Relaxed surfaces of TaMoNC (Pmm2)

Miller indices refer to the conventional cell with roughly a = 2.9 Å, b = 2.8 Å, c = 10.1 Å. A slab's termination, or an adsorbate's site, needn't be the most stable one. Unless it was free, the lattice is the bulk crystal's, which may come from another functional.

A (001) slab (4 C, 4 Mo, 4 N and 4 Ta atoms), relaxed in r2SCAN with the first 8 atoms held:
16
Lattice="2.8488 0 0 0 2.9299 0 0 0 33.4622" pbc="T T F"
Ta 0 1.465 12.489
N 1.424 0 13.371
Ta 0 0 15.059
N 1.424 1.465 15.878
Mo 0 1.465 17.584
C 1.424 0 18.4
Mo 0 0 20.077
C 1.424 1.465 20.919
Mo 0 1.465 7.514
C 1.424 0 8.248
Mo 0 0 9.943
C 1.424 1.465 10.791
Ta 0 1.465 22.631
N 1.424 0 23.502
Ta 0 0 25.26
N 1.424 1.465 25.856
